Relaxed point defects in CaZnAsF (P4/nmm)

Each is one defect in a periodic cell, named by the atoms that it adds and removes. Nearby atoms may have rearranged, and its site needn't be the most stable one. Unless it was free, the lattice is the bulk crystal's, which may come from another functional.

One interstitial Zn atom (As16Ca16F16Zn17, charge +1, atomic moments summing to 0.6 μB), relaxed in r2SCAN:
65
Lattice="-7.9429 -7.9429 0 7.9429 -7.9429 0 0 -7.9429 8.7815" pbc="T T T"
F -2.996 -12.897 0.028
F -4.954 -10.943 0.023
F -1.017 -10.921 0.024
F 2.99 -10.917 0.022
F -2.974 -8.96 0.03
F 4.947 -8.958 0.027
F 0.987 -8.937 0.007
F -0.994 -6.958 0.002
F 2.966 -6.958 0.002
F -2.974 -4.952 0.029
F 0.987 -4.976 0.006
F -1.017 -2.998 0.023
Ca 0.989 -14.902 0.492
Ca -2.986 -10.927 1.303
Ca 0.987 -10.917 1.264
Ca 4.959 -10.925 1.303
Ca -2.976 -6.954 1.264
Ca 0.986 -6.955 1.284
Ca 4.949 -6.955 1.264
Ca 0.986 -2.995 1.263
As -0.983 -16.871 2.839
As -4.966 -12.912 2.813
As -0.976 -12.937 2.838
As 2.955 -12.93 2.832
As -4.987 -8.924 2.833
As -1 -8.944 2.811
As 2.972 -8.942 2.812
As -0.995 -4.97 2.812
Zn 0.964 -14.892 3.171
Zn -6.951 -12.916 4.404
Zn -2.988 -12.898 4.393
Zn 4.967 -12.9 4.389
Zn -4.957 -10.927 4.375
Zn -1.005 -10.918 4.374
Zn 2.983 -10.919 4.377
Zn 6.937 -10.933 4.379
Zn 4.946 -8.952 4.397
Zn -2.975 -8.945 4.394
Zn 0.988 -8.931 4.398
Zn -0.991 -6.953 4.39
Zn 2.967 -6.955 4.388
Zn 0.993 -17.02 4.522
Zn -1.162 -14.902 4.507
Zn 3.12 -14.896 4.484
Zn 0.993 -12.76 4.527
As 0.989 -18.905 6.017
As -3.03 -14.893 6.023
As 0.984 -14.894 5.977
As 4.99 -14.894 6.013
As -2.981 -10.923 5.982
As 0.984 -10.881 6.019
As 4.959 -10.925 5.984
As 0.987 -6.952 5.992
Ca -1.081 -20.777 7.445
Ca -4.888 -16.974 7.449
Ca -4.889 -12.831 7.448
Ca -1.083 -9.027 7.447
Ca -1.004 -16.894 7.549
Ca 2.977 -16.892 7.545
Ca -1.005 -12.911 7.546
Ca 2.977 -12.913 7.544
F 0.987 -20.723 8.638
F -4.837 -14.902 8.634
F 6.811 -14.903 8.632
F 0.986 -9.078 8.644

F in place of one Ca atom (As16Ca15F17Zn16, charge -1), loosely relaxed in r2SCAN:
64
Lattice="-7.9429 -7.9429 0 7.9429 -7.9429 0 0 -7.9429 8.7815" pbc="T T T"
F -4.938 -10.925 0.024
F -0.974 -10.86 -0.001
F -2.893 -8.914 0.005
F 1.032 -8.904 0.014
F -2.934 -4.948 0.004
F -1.015 -2.961 0.019
Ca 4.907 -10.931 1.136
Ca 4.935 -6.876 1.135
Ca 1.019 -2.939 1.235
Ca -2.933 -10.902 1.254
Ca 1.001 -10.948 1.26
Ca -2.949 -6.913 1.272
Ca 1.008 -6.909 1.274
F 0.387 -17.186 2.588
As -1.025 -12.898 2.721
As 3.014 -12.829 2.742
As -4.971 -12.907 2.784
As -4.644 -8.935 2.795
As -0.992 -4.916 2.794
As -0.767 -8.911 2.857
As 6.032 -8.948 2.911
As 3.278 -8.887 2.962
Zn 3.03 -14.837 4.224
Zn 0.982 -12.929 4.209
Zn 1.299 -16.844 4.336
Zn -1.161 -14.892 4.278
Zn 4.955 -12.86 4.347
Zn -2.957 -12.849 4.325
Zn -0.986 -10.972 4.35
Zn -4.891 -10.907 4.339
Zn -6.956 -12.864 4.364
Zn 2.998 -10.969 4.429
Zn 6.774 -10.874 4.399
Zn -0.962 -6.889 4.395
Zn -4.964 -14.791 4.461
Zn -2.821 -8.927 4.456
Zn 1.044 -8.929 4.57
Zn -3.152 -16.846 5.046
As 0.92 -18.77 5.826
As 0.906 -14.907 5.769
As 4.944 -14.823 5.932
As 0.983 -10.997 5.944
As -2.969 -10.929 5.995
As 0.997 -6.893 6.004
As -3.002 -14.687 6.091
As 4.926 -11.031 6.147
Ca 2.948 -16.859 7.412
Ca -0.948 -16.853 7.517
Ca -0.987 -12.872 7.51
Ca 2.946 -12.873 7.485
Ca -0.967 -20.878 7.603
Ca -5.016 -12.953 7.619
Ca -0.978 -8.891 7.556
Ca -5.004 -16.8 7.704
F 0.963 -9.1 8.643
F 0.978 -20.65 8.672
F 2.946 -18.802 8.726
F 4.879 -16.869 8.67
F 2.923 -14.88 8.713
F 6.781 -14.899 8.672
F -4.796 -14.864 8.771
F -0.938 -14.874 8.774
F 0.99 -12.911 8.757
F 4.917 -12.855 8.759

F in place of one Ca atom (As16Ca15F17Zn16, charge -3), relaxed in r2SCAN:
64
Lattice="-7.9429 -7.9429 0 7.9429 -7.9429 0 0 -7.9429 8.7815" pbc="T T T"
F 0.995 -8.92 0.002
F 0.995 -4.975 0.002
Ca -2.975 -10.917 1.242
Ca 4.964 -10.917 1.243
Ca 0.994 -10.947 1.274
Ca -3.001 -6.944 1.267
Ca 0.994 -6.946 1.288
Ca 4.989 -6.944 1.269
Ca 0.995 -2.949 1.271
F 0.994 -14.877 2.744
As -1.111 -16.995 2.752
As -4.987 -12.924 2.826
As -1.122 -12.79 2.756
As 3.113 -12.791 2.755
As -4.84 -9.05 2.752
As -0.97 -8.92 2.823
As 2.96 -8.922 2.825
As -0.969 -4.981 2.828
Zn 0.997 -16.769 4.12
Zn -0.945 -14.894 4.119
Zn 2.942 -14.892 4.124
Zn 0.997 -13.014 4.103
Zn -4.962 -14.894 4.398
Zn -6.949 -12.895 4.435
Zn -2.982 -12.858 4.428
Zn 4.97 -12.858 4.429
Zn -4.934 -10.912 4.399
Zn -1.019 -10.925 4.4
Zn 3.012 -10.926 4.398
Zn 6.922 -10.913 4.4
Zn -2.975 -8.971 4.424
Zn 0.995 -8.954 4.433
Zn 4.965 -8.97 4.425
Zn -0.994 -6.952 4.398
As 0.993 -18.795 5.909
As -2.934 -14.885 5.917
As 0.996 -14.888 5.879
As 4.926 -14.886 5.919
As 0.998 -10.987 5.907
As 0.994 -6.95 5.995
As -2.979 -10.914 6.059
As 4.966 -10.914 6.06
Ca -0.972 -16.862 7.458
Ca 2.963 -16.863 7.458
Ca -0.972 -12.925 7.457
Ca 2.962 -12.925 7.457
Ca -0.958 -20.884 7.592
Ca -4.993 -16.846 7.59
Ca -4.996 -12.94 7.591
Ca -0.96 -8.904 7.591
F 0.995 -20.662 8.676
F -4.774 -14.893 8.673
F 6.763 -14.894 8.673
F 0.995 -9.123 8.673
F -0.995 -18.819 8.759
F 2.984 -18.819 8.76
F -2.928 -16.881 8.767
F 4.918 -16.881 8.768
F -0.976 -14.892 8.775
F 2.967 -14.892 8.775
F -2.928 -12.9 8.764
F 4.917 -12.9 8.763
F -0.996 -10.967 8.76
F 2.985 -10.967 8.76

F in place of one Zn atom (As16Ca16F17Zn15, charge -1), loosely relaxed in r2SCAN:
64
Lattice="-7.9429 -7.9429 0 7.9429 -7.9429 0 0 -7.9429 8.7815" pbc="T T T"
F -0.906 -14.895 0.019
F -3.028 -8.929 0.023
F -3.029 -4.967 0.024
F -1.068 -6.952 0.101
F 2.992 -6.954 0.107
Ca 1.028 -10.908 1.241
Ca 4.982 -6.951 1.172
Ca 1.03 -2.987 1.234
Ca 1.089 -14.891 1.25
Ca -3.047 -10.922 1.258
Ca 4.897 -10.916 1.257
Ca 0.973 -6.952 1.29
Ca -3.052 -6.951 1.385
As -1.046 -17.025 2.652
As -1.042 -12.772 2.655
As -4.961 -12.895 2.767
As -0.99 -8.953 2.807
As 2.988 -8.954 2.776
As -0.991 -4.951 2.806
As 2.899 -12.954 2.857
As -5.047 -8.892 2.859
Zn -1.136 -14.893 3.747
Zn 3.057 -6.946 4.241
Zn 0.903 -16.796 4.34
Zn 0.908 -12.978 4.346
Zn -2.977 -12.83 4.334
Zn 2.967 -10.977 4.348
Zn -4.979 -10.872 4.345
Zn 4.967 -9.007 4.345
Zn 4.834 -13.076 4.407
Zn -6.918 -12.861 4.387
Zn 6.926 -10.957 4.416
Zn -1.021 -10.889 4.419
Zn 1.028 -8.979 4.39
Zn -3.11 -8.763 4.411
Zn -0.856 -6.954 4.352
As -2.664 -14.888 5.815
As 0.126 -14.88 5.855
As 1.231 -6.946 5.916
As 0.984 -18.813 5.96
As 5.257 -14.889 5.987
As 0.985 -10.96 5.963
As -3.005 -10.918 5.958
As 4.945 -10.923 5.957
F 2.396 -14.893 6.405
Ca 3.013 -16.789 7.428
Ca 3.015 -13.002 7.436
Ca -0.957 -20.858 7.504
Ca -4.953 -16.927 7.479
Ca -4.95 -12.86 7.478
Ca -0.96 -8.931 7.496
Ca -1.036 -16.925 7.618
Ca -1.039 -12.875 7.633
F 1.037 -20.844 8.746
F 2.97 -18.832 8.726
F -6.905 -16.879 8.745
F 4.965 -16.879 8.73
F 1.004 -16.829 8.731
F -4.911 -14.893 8.697
F 1.005 -12.959 8.731
F 4.966 -12.907 8.733
F 2.972 -10.954 8.726
F -1.001 -18.875 8.78
F -0.993 -10.904 8.763

F in place of one Zn atom (As16Ca16F17Zn15, charge -3), loosely relaxed in r2SCAN:
64
Lattice="-7.9429 -7.9429 0 7.9429 -7.9429 0 0 -7.9429 8.7815" pbc="T T T"
F -0.974 -10.914 0.029
F -2.953 -8.941 0.031
F 4.956 -8.916 0.018
F 2.977 -6.951 0.043
F -2.951 -4.953 0.032
F 4.952 -4.982 0.017
F -0.972 -2.986 0.03
F 0.998 -8.928 0.062
F -1.027 -6.949 0.098
F 0.997 -4.967 0.061
Ca 1.026 -14.882 0.984
Ca -2.977 -10.951 1.303
Ca 1.035 -10.912 1.335
Ca 4.963 -10.886 1.306
Ca 0.986 -6.947 1.331
Ca 4.974 -6.948 1.316
Ca 1.035 -2.98 1.335
Ca -3.014 -6.947 1.381
As 3.089 -12.743 2.747
As -4.848 -9.107 2.751
As -1.043 -16.931 2.859
As -4.974 -12.974 2.859
As -1.047 -12.867 2.853
As -0.963 -8.915 2.883
As 2.967 -8.88 2.864
As -0.962 -4.989 2.879
F 1.156 -14.902 3.049
Zn 1.2 -16.664 4.337
Zn 1.196 -13.125 4.327
Zn -0.991 -18.87 4.414
Zn -2.979 -16.912 4.44
Zn -4.972 -14.893 4.449
Zn -0.995 -14.898 4.417
Zn 4.85 -13.026 4.413
Zn -2.98 -12.882 4.444
Zn -4.946 -10.928 4.383
Zn -0.988 -10.925 4.409
Zn 2.993 -10.921 4.384
Zn -3.092 -8.819 4.422
Zn -6.944 -12.9 4.475
Zn 0.996 -8.927 4.478
Zn -0.993 -6.943 4.481
As 1.001 -18.837 5.984
As -3.007 -14.892 6.011
As 4.991 -14.89 6.029
As -2.967 -10.902 6.024
As 0.999 -10.94 5.978
As 4.974 -10.941 6.028
As 0.932 -14.887 6.088
As 1.021 -6.943 6.068
Ca -1.02 -20.83 7.488
Ca -4.917 -16.948 7.509
Ca -0.973 -16.848 7.539
Ca 2.96 -16.823 7.457
Ca 2.958 -12.966 7.457
Ca -0.975 -12.938 7.539
Ca -4.914 -12.838 7.504
Ca -1.019 -8.958 7.491
F 1.008 -20.778 8.75
F -4.887 -14.892 8.731
F 2.984 -18.796 8.76
F 6.922 -14.893 8.775
F 2.982 -10.99 8.759
F 1.006 -8.997 8.757

As in place of one F atom (As17Ca16F15Zn16, charge -2), loosely relaxed in r2SCAN:
64
Lattice="-7.9429 -7.9429 0 7.9429 -7.9429 0 0 -7.9429 8.7815" pbc="T T T"
F 0.822 -12.721 0.012
F 2.981 -10.792 0.033
F -2.79 -9.11 0.016
F 1.018 -8.902 0.002
F 4.948 -8.904 0.005
F 2.983 -6.949 0
F 2.985 -3.097 0.012
F 0.819 -1.172 0.01
Ca 0.784 -14.883 1.337
Ca -2.959 -10.944 1.273
Ca 0.976 -10.887 1.283
Ca 4.989 -10.887 1.285
Ca -2.764 -6.954 1.329
Ca 1.029 -6.941 1.312
Ca 4.937 -6.943 1.313
Ca 0.984 -3.001 1.273
As 2.985 -12.89 2.725
As -4.958 -8.971 2.737
As -1.009 -16.907 2.802
As -1.01 -12.879 2.803
As -0.966 -8.964 2.804
As -0.969 -4.938 2.797
As -4.955 -12.931 2.861
As 2.983 -8.915 2.875
Zn 1.03 -16.887 4.347
Zn 2.983 -14.897 4.272
Zn 1.031 -12.902 4.345
Zn 4.935 -12.9 4.346
Zn -3.005 -8.941 4.344
Zn -2.96 -16.833 4.447
Zn -1.061 -14.891 4.385
Zn -6.96 -12.944 4.447
Zn 2.982 -10.982 4.366
Zn -4.959 -10.881 4.362
Zn -0.989 -10.921 4.381
Zn 6.952 -10.923 4.378
Zn 0.983 -8.89 4.449
Zn -0.917 -6.947 4.383
Zn -4.962 -14.882 4.496
Zn -2.958 -12.941 4.456
As 1.007 -14.893 5.907
As 4.96 -14.893 5.907
As 0.974 -18.832 5.967
As -2.951 -10.883 5.969
As 0.972 -10.947 5.964
As 4.994 -10.944 5.965
As -2.964 -14.886 6.068
As 0.984 -6.942 6.067
Ca -4.959 -17.15 7.401
Ca -1.002 -20.841 7.5
Ca -0.972 -16.89 7.501
Ca 2.984 -16.832 7.471
Ca 2.984 -12.954 7.464
Ca -0.973 -12.896 7.5
Ca -4.952 -12.64 7.456
Ca -1.002 -8.947 7.505
As -4.965 -14.913 8.714
F -0.987 -18.864 8.769
F -0.89 -14.89 8.757
F 6.856 -14.892 8.759
F 1.019 -12.933 8.776
F 4.95 -12.932 8.777
F -2.81 -12.711 8.776
F -0.989 -10.923 8.771

As in place of one F atom (As17Ca16F15Zn16, charge -1, atomic moments summing to 0.5 μB), loosely relaxed in r2SCAN:
64
Lattice="-7.9429 -7.9429 0 7.9429 -7.9429 0 0 -7.9429 8.7815" pbc="T T T"
F 0.826 -12.723 0.01
F 2.982 -10.783 0.047
F -2.788 -9.104 0.014
F 4.953 -8.909 0.002
F 2.985 -3.098 0.024
F 0.817 -1.168 0.008
Ca 0.717 -14.886 1.339
Ca -2.955 -10.948 1.276
Ca 0.972 -10.883 1.284
Ca 4.994 -10.884 1.286
Ca -2.698 -6.956 1.327
Ca 1.04 -6.943 1.299
Ca 4.927 -6.944 1.301
Ca 0.98 -3.004 1.276
As 2.983 -12.913 2.7
As -4.96 -8.941 2.72
As -1.03 -16.889 2.832
As -1.031 -12.898 2.822
As -0.945 -8.945 2.83
As -0.947 -4.958 2.818
As -4.959 -12.932 2.855
As 2.981 -8.918 2.873
Zn 1.024 -16.866 4.34
Zn 2.982 -14.894 4.284
Zn 1.026 -12.916 4.33
Zn 4.94 -12.918 4.327
Zn 2.983 -10.977 4.342
Zn -4.961 -10.879 4.332
Zn -3.002 -8.921 4.337
Zn -1.043 -14.887 4.418
Zn -0.992 -10.922 4.382
Zn 6.956 -10.924 4.379
Zn -0.936 -6.944 4.417
Zn -2.977 -16.849 4.466
Zn -4.961 -14.888 4.484
Zn -6.94 -12.937 4.457
Zn -2.98 -12.937 4.462
Zn 0.997 -8.908 4.469
As 0.99 -18.814 5.947
As 1.015 -14.888 5.915
As 4.952 -14.889 5.916
As 0.984 -10.971 5.947
As 4.985 -10.97 5.947
As -2.968 -10.869 5.947
As -2.97 -14.89 6.066
As 0.992 -6.945 6.066
Ca -4.958 -17.195 7.402
Ca -1.008 -20.833 7.5
Ca -0.964 -16.898 7.497
Ca 2.985 -16.824 7.48
Ca 2.985 -12.958 7.475
Ca -0.967 -12.888 7.498
Ca -4.953 -12.586 7.458
Ca -1.01 -8.955 7.502
As -4.969 -14.915 8.726
F -0.877 -14.89 8.738
F 6.844 -14.892 8.742
F -0.988 -18.863 8.771
F 1.015 -16.85 8.78
F 2.984 -14.891 8.778
F 1.017 -12.926 8.778
F 4.953 -12.926 8.779
F -2.811 -12.717 8.778
F -0.988 -10.923 8.773

As in place of one Ca atom (As17Ca15F16Zn16, charge +1), loosely relaxed in r2SCAN:
64
Lattice="-7.9429 -7.9429 0 7.9429 -7.9429 0 0 -7.9429 8.7815" pbc="T T T"
F -2.977 -12.896 0.018
F -4.95 -10.927 0.018
F 0.994 -4.957 0.003
Ca -2.976 -10.923 1.21
Ca 0.993 -10.892 1.195
Ca 4.993 -10.899 1.229
Ca 4.997 -6.977 1.241
Ca -2.945 -6.926 1.192
Ca 0.996 -6.948 1.24
Ca 0.971 -2.951 1.246
As 1.375 -14.526 2.046
As -5.077 -8.753 2.737
As -1.044 -16.929 2.789
As -0.811 -13.062 2.778
As -4.901 -12.878 2.789
As 2.992 -12.885 2.79
As -1.051 -8.991 2.751
As 2.932 -8.952 2.789
As -0.984 -5.013 2.791
Zn -0.97 -10.97 4.306
Zn -5.007 -10.891 4.331
Zn 6.902 -10.943 4.35
Zn -3.01 -8.914 4.335
Zn 0.889 -16.885 4.397
Zn -1.035 -14.983 4.41
Zn -2.982 -12.952 4.433
Zn -6.952 -12.91 4.399
Zn 2.886 -10.86 4.441
Zn 4.929 -8.982 4.378
Zn 0.94 -8.934 4.369
Zn -0.984 -7.005 4.351
Zn 2.97 -6.959 4.381
Zn 2.983 -14.891 4.541
Zn 5.059 -12.981 4.465
Zn 0.989 -12.893 4.588
As 0.985 -18.838 5.925
As 4.897 -10.988 5.938
As -2.983 -10.909 5.861
As 0.983 -6.958 5.938
As -2.974 -14.922 5.959
As 0.977 -14.917 6.016
As 4.974 -14.938 5.985
As 0.946 -10.892 5.997
Ca -1.01 -16.891 7.499
Ca 2.978 -16.881 7.52
Ca -4.971 -12.906 7.511
Ca -0.985 -12.908 7.513
Ca -0.953 -20.903 7.565
Ca -5.01 -16.828 7.584
Ca 2.99 -12.901 7.556
Ca -0.947 -8.898 7.592
F 1.015 -20.646 8.624
F -4.761 -14.849 8.632
F -0.98 -14.898 8.744
F 6.793 -14.891 8.676
F 0.998 -9.092 8.693
F -1.021 -18.856 8.751
F 3.015 -18.843 8.762
F -2.969 -16.901 8.767
F 0.982 -16.873 8.753
F 4.944 -16.901 8.764
F 2.986 -14.899 8.78
F -2.945 -12.86 8.758
F -1.011 -10.943 8.76

As in place of one Ca atom (As17Ca15F16Zn16, charge -1), loosely relaxed in r2SCAN:
64
Lattice="-7.9429 -7.9429 0 7.9429 -7.9429 0 0 -7.9429 8.7815" pbc="T T T"
F 2.987 -10.893 0
F 1.004 -8.929 0.007
F -0.997 -6.944 0.024
F -2.971 -4.936 0.028
F 0.996 -4.944 0.03
F -1.024 -2.977 0.017
Ca -2.924 -10.955 1.141
Ca -2.987 -6.971 1.237
Ca 4.997 -6.944 1.241
Ca 1.035 -2.956 1.217
Ca 0.997 -10.959 1.257
Ca 4.95 -10.911 1.26
Ca 0.997 -6.942 1.263
As 1.283 -15.6 2.398
As -4.721 -9.106 2.592
As -1.008 -16.848 2.76
As -4.966 -12.911 2.77
As -1.013 -12.886 2.771
As 2.985 -12.904 2.769
As 3.034 -8.95 2.828
As -0.991 -8.94 2.81
As -0.987 -4.939 2.768
Zn 0.965 -12.861 4.341
Zn 4.958 -12.869 4.339
Zn -4.959 -10.883 4.342
Zn 6.952 -10.88 4.334
Zn -1.019 -6.924 4.341
Zn 0.991 -4.925 4.341
Zn -1.08 -14.807 4.385
Zn 2.872 -14.826 4.409
Zn -2.995 -12.846 4.353
Zn -1.026 -10.927 4.378
Zn 2.984 -10.938 4.403
Zn 0.992 -8.929 4.396
Zn 2.96 -6.917 4.363
Zn -3.025 -16.855 4.525
Zn -2.99 -8.92 4.46
Zn 0.879 -16.687 4.637
As 1.018 -18.777 5.893
As 4.892 -14.862 5.919
As 0.983 -10.918 5.945
As 0.96 -6.896 5.929
As -3.014 -14.833 5.969
As -3.005 -10.916 5.998
As 5.006 -10.931 5.97
As 0.89 -14.725 6.106
Ca -4.974 -16.857 7.532
Ca 2.984 -16.878 7.512
Ca -0.969 -16.848 7.496
Ca 2.961 -12.918 7.488
Ca -0.975 -8.914 7.545
Ca -0.944 -20.908 7.555
Ca -4.991 -12.95 7.593
Ca -1.016 -12.873 7.553
F 0.996 -20.668 8.644
F -4.766 -14.919 8.641
F 6.773 -14.913 8.64
F 1.003 -9.174 8.562
F -0.962 -18.845 8.727
F -2.906 -16.907 8.686
F 4.952 -12.921 8.734
F 3.026 -10.972 8.692
F 4.931 -16.895 8.769
F 2.978 -14.897 8.778

As in place of one Ca atom (As17Ca15F16Zn16, charge -3), loosely relaxed in r2SCAN:
64
Lattice="-7.9429 -7.9429 0 7.9429 -7.9429 0 0 -7.9429 8.7815" pbc="T T T"
F -1.049 -10.939 0.016
F -2.943 -8.985 0.023
F 0.989 -8.943 0.003
Ca 0.969 -10.98 1.205
Ca 5.054 -10.904 1.151
Ca -2.934 -6.955 1.219
Ca -3.021 -10.962 1.28
Ca 0.989 -6.952 1.289
Ca 4.958 -6.943 1.269
Ca 0.998 -2.979 1.279
As 1.371 -13.583 2.349
As -1.031 -16.914 2.746
As 3.697 -12.811 2.75
As -4.917 -8.99 2.739
As -5.06 -12.942 2.834
As -0.996 -8.968 2.795
As 2.97 -8.958 2.778
As -1.399 -12.912 2.889
As -0.96 -5.001 2.877
Zn 2.809 -14.827 4.087
Zn 0.988 -16.852 4.244
Zn -1.079 -14.939 4.313
Zn 3.07 -11.005 4.321
Zn -6.966 -12.911 4.435
Zn -4.96 -10.898 4.36
Zn -1.086 -10.948 4.385
Zn 6.936 -10.901 4.36
Zn -3.029 -8.959 4.37
Zn 0.993 -8.981 4.351
Zn 4.961 -9.003 4.354
Zn -0.995 -7.02 4.411
Zn 2.936 -7.007 4.386
Zn -3.189 -12.935 4.531
Zn 0.725 -12.939 4.499
Zn 5.114 -12.985 4.692
As 1 -18.78 5.906
As 1.053 -10.962 5.887
As -3.01 -14.998 5.978
As 0.965 -14.975 5.961
As 4.939 -15.028 6.012
As -2.994 -10.911 6.041
As 0.99 -7.007 5.983
As 5.001 -10.895 6.057
Ca -0.955 -12.947 7.417
Ca 2.96 -12.948 7.445
Ca -1.025 -20.908 7.536
Ca -0.984 -16.923 7.5
Ca 2.965 -16.906 7.493
Ca -4.953 -12.95 7.532
Ca -4.979 -16.851 7.621
Ca -0.935 -8.857 7.605
F 0.973 -20.549 8.37
F -4.755 -14.878 8.669
F 6.795 -14.864 8.731
F -2.873 -12.908 8.656
F 4.887 -12.916 8.747
F -0.942 -10.973 8.716
F 1.01 -9.13 8.692
F 3.019 -18.864 8.779
F 4.946 -16.875 8.767
F -0.96 -14.911 8.762
F 2.951 -14.905 8.774
F 0.991 -12.934 8.758
F 2.974 -10.995 8.767

As in place of one Ca atom (As17Ca15F16Zn16, charge -5), loosely relaxed in r2SCAN:
64
Lattice="-7.9429 -7.9429 0 7.9429 -7.9429 0 0 -7.9429 8.7815" pbc="T T T"
F -0.947 -6.934 0.01
F 2.935 -6.934 0.009
F -2.873 -9.001 0.139
F 4.861 -9 0.142
F 0.994 -8.89 0.077
F -2.879 -4.957 0.074
F 4.867 -4.956 0.076
F -1.024 -3.062 0.051
F 3.012 -3.061 0.052
F -1.051 -10.827 0.201
F 3.036 -10.831 0.201
As 0.999 -14.484 1.111
Ca -2.915 -6.995 1.349
Ca 0.995 -6.895 1.327
Ca 0.994 -2.955 1.294
Ca -2.962 -10.989 1.44
Ca 4.95 -10.99 1.435
Ca 0.992 -10.881 1.386
Ca 4.903 -6.993 1.354
As -0.732 -13.211 2.374
As 2.734 -13.206 2.383
As -1.074 -16.953 2.735
As -4.875 -9.006 2.739
As -4.984 -12.928 2.885
As -0.962 -8.926 2.925
As 2.952 -8.925 2.924
As -0.973 -4.988 2.89
Zn 0.997 -16.769 4.13
Zn -1.013 -14.873 4.196
Zn 3.008 -14.87 4.206
Zn 0.993 -12.931 4.197
Zn 3.087 -11.122 4.244
Zn -1.103 -11.117 4.253
Zn -1.05 -18.822 4.414
Zn -2.866 -12.75 4.367
Zn 4.856 -12.748 4.375
Zn -4.901 -10.879 4.416
Zn -2.958 -16.964 4.488
Zn -4.961 -14.86 4.504
Zn -6.949 -12.847 4.542
Zn -2.99 -9.019 4.495
Zn 0.997 -8.915 4.535
Zn -0.988 -6.918 4.505
As 0.996 -18.625 5.793
As 0.995 -11.026 5.827
As 0.996 -14.867 5.85
As -2.88 -14.838 5.873
As 4.877 -14.837 5.882
As 0.996 -6.905 6.104
As -3.119 -10.839 6.241
As 5.111 -10.839 6.24
Ca -1.02 -12.889 7.429
Ca 3.009 -12.888 7.427
Ca -4.885 -16.967 7.592
Ca -0.973 -16.909 7.57
Ca 2.964 -16.91 7.572
Ca -1.07 -9.021 7.594
Ca -0.938 -20.896 7.834
Ca -5.026 -12.956 7.834
F 0.99 -19.915 8.236
F 0.994 -9.353 8.446
F -4.412 -14.999 8.465
F 6.403 -15 8.475
F 0.994 -12.907 8.768

As in place of one Ca atom (As17Ca15F16Zn16, charge -2, atomic moments summing to 0.6 μB), loosely relaxed in r2SCAN:
64
Lattice="-7.9429 -7.9429 0 7.9429 -7.9429 0 0 -7.9429 8.7815" pbc="T T T"
F -0.984 -6.931 0.022
F -2.961 -4.925 0.035
F -1.028 -2.954 0.046
F 0.993 -4.92 0.053
Ca -2.889 -10.955 1.106
Ca -2.975 -6.957 1.239
Ca 1.003 -10.945 1.264
Ca 4.928 -10.89 1.284
Ca 0.993 -6.933 1.282
Ca 4.979 -6.95 1.25
Ca 1.026 -2.886 1.254
As 1.368 -15.926 2.375
As -1.024 -12.884 2.747
As -4.462 -9.116 2.653
As -1.231 -16.867 2.847
As -4.968 -12.905 2.771
As 3.01 -12.864 2.77
As -0.979 -8.928 2.832
As 2.946 -8.926 2.824
As -0.99 -4.93 2.79
Zn 2.877 -14.889 4.273
Zn -1.092 -14.814 4.349
Zn 0.974 -12.888 4.283
Zn -2.987 -12.848 4.339
Zn -4.898 -10.881 4.346
Zn 0.993 -4.921 4.343
Zn 4.947 -12.855 4.353
Zn -1.019 -10.944 4.356
Zn 2.986 -10.933 4.387
Zn 6.9 -10.88 4.376
Zn 0.982 -8.925 4.393
Zn -1.02 -6.907 4.363
Zn 2.942 -6.906 4.365
Zn 4.827 -8.92 4.52
Zn 0.799 -16.71 4.6
Zn -2.895 -8.912 4.558
As 1.042 -18.773 5.871
As 4.878 -14.828 5.938
As 0.984 -10.934 5.922
As 0.957 -6.893 5.944
As -3.023 -14.813 5.965
As 0.903 -14.731 6.049
As -2.965 -10.942 6.033
As 4.981 -10.931 6.025
Ca 2.97 -16.86 7.485
Ca -4.96 -16.849 7.511
Ca -0.959 -16.828 7.46
Ca 2.943 -12.896 7.499
Ca -0.992 -8.913 7.536
Ca -0.938 -20.926 7.563
Ca -4.98 -12.95 7.605
Ca -0.996 -12.857 7.562
F 0.999 -9.196 8.479
F 1.002 -20.664 8.65
F -0.937 -18.834 8.703
F -2.887 -16.886 8.658
F -4.765 -14.921 8.651
F 6.775 -14.925 8.662
F 4.944 -12.933 8.736
F 3.019 -10.944 8.731
F 2.981 -18.817 8.77
F 0.997 -16.856 8.776
F 4.909 -16.882 8.759
F 2.957 -14.889 8.775

Ca in place of one F atom (As16Ca17F15Zn16, charge +1), loosely relaxed in r2SCAN:
64
Lattice="-7.9429 -7.9429 0 7.9429 -7.9429 0 0 -7.9429 8.7815" pbc="T T T"
Ca -3.059 -6.935 1.115
Ca 1.005 -10.898 1.224
Ca 4.983 -6.95 1.241
Ca 0.995 -6.948 1.247
Ca 1.01 -2.998 1.224
Ca -2.956 -10.935 1.28
Ca 4.978 -10.903 1.272
Ca 0.995 -14.894 2.588
As -0.987 -8.955 2.741
As -0.996 -4.96 2.727
As -1.016 -16.891 2.839
As -4.939 -12.909 2.789
As -1.007 -12.894 2.834
As 2.994 -12.875 2.799
As -4.932 -8.969 2.798
As 3.007 -8.931 2.789
Zn 4.998 -12.902 4.339
Zn 6.961 -10.962 4.337
Zn -0.972 -10.885 4.348
Zn 0.995 -8.956 4.315
Zn -1.013 -6.954 4.254
Zn 3.015 -6.951 4.344
Zn 0.988 -4.944 4.305
Zn -2.997 -16.864 4.433
Zn 3.148 -14.899 4.428
Zn -2.986 -12.915 4.406
Zn -4.933 -10.931 4.381
Zn 2.998 -10.909 4.367
Zn -2.94 -8.953 4.362
Zn 1.019 -17.034 4.495
Zn -1.143 -14.893 4.52
Zn 1.023 -12.755 4.497
As 0.973 -6.945 5.816
As 1.02 -14.893 5.864
As 4.997 -10.945 5.937
As 0.996 -18.922 5.984
As 5.027 -14.889 5.955
As -2.927 -10.916 5.951
As 0.999 -10.863 5.991
As -3.048 -14.881 6.067
Ca -1.098 -20.739 7.403
Ca -4.778 -17.086 7.389
Ca -4.808 -12.693 7.357
Ca -1.098 -9.051 7.403
Ca -0.966 -16.879 7.507
Ca 2.994 -16.858 7.494
Ca -0.975 -12.904 7.515
Ca 2.995 -12.934 7.496
Ca -6.776 -14.893 8.528
F 0.972 -20.678 8.589
F 6.89 -14.9 8.627
F 0.987 -9.112 8.575
F 1.014 -16.861 8.748
F -0.971 -14.896 8.731
F 1.015 -12.922 8.749
F -0.994 -18.851 8.761
F 3.007 -18.805 8.773
F -2.935 -16.937 8.753
F 4.968 -16.87 8.764
F 2.991 -14.894 8.754
F 4.973 -12.916 8.771
F -2.938 -12.847 8.764
F 3.015 -10.987 8.772
F -0.996 -10.928 8.772
